Relaxed point defects in Nb3TiAl8 (I4/mmm)

Each is one defect in a periodic cell, named by the atoms that it adds and removes. Nearby atoms may have rearranged, and its site needn't be the most stable one. Unless it was free, the lattice is the bulk crystal's, which may come from another functional.

One interstitial H atom (Al32HNb12Ti4), relaxed in r2SCAN with the lattice free:
49
Lattice="1.9417 -1.943 -12.7081 1.9409 -9.7187 -12.7077 -11.6527 11.661 25.4155" pbc="T T T"
Al 1.942 -5.834 -16.919
Al 1.942 -7.777 -14.813
Al 0 -5.835 -14.815
Al 1.942 -3.89 -14.817
Nb 1.941 -9.718 -12.718
Ti 0.002 -7.777 -12.718
Nb 1.941 -5.836 -12.718
Ti 0.023 -3.89 -12.717
Al 0 -5.831 -10.622
Al -1.944 -3.89 -10.57
Nb 0 -3.89 -8.495
Al 0 -5.835 -6.362
Al -1.941 -3.89 -6.363
Al 0.001 -1.946 -6.364
Nb -1.942 -1.947 -4.233
Al 0.001 -0.003 -4.211
Nb -1.942 1.941 -4.226
Al -3.885 -1.947 -2.187
Al -5.828 -0.003 -2.108
Al -1.941 -0.002 -2.107
Al -3.884 1.941 -2.111
H -3.885 -1.947 -0.206
Nb -3.885 0.005 -0.01
Al -5.828 -0.005 2.086
Al -1.942 -0.005 2.086
Al -3.885 1.941 2.09
Al -3.885 0 4.206
Nb -5.827 1.941 4.204
Nb -1.943 1.942 4.205
Al -3.885 3.884 4.206
Al -5.828 -0.003 6.339
Al -7.771 1.941 6.34
Al -3.882 1.942 6.343
Al -5.828 3.884 6.341
Al -5.826 1.946 8.471
Nb -7.769 3.883 8.482
Al -5.826 5.822 8.471
Nb -7.769 7.772 8.474
Al -7.77 5.826 10.601
Ti -7.772 3.883 12.698
Nb -5.827 5.821 12.698
Ti -7.792 7.772 12.699
Al -9.712 3.884 14.792
Al -7.769 5.83 14.794
Al -9.711 7.772 14.798
Al -9.712 5.828 16.898
Nb -7.77 7.772 16.921
Al -9.712 9.716 16.898
Al -9.713 7.771 19.05
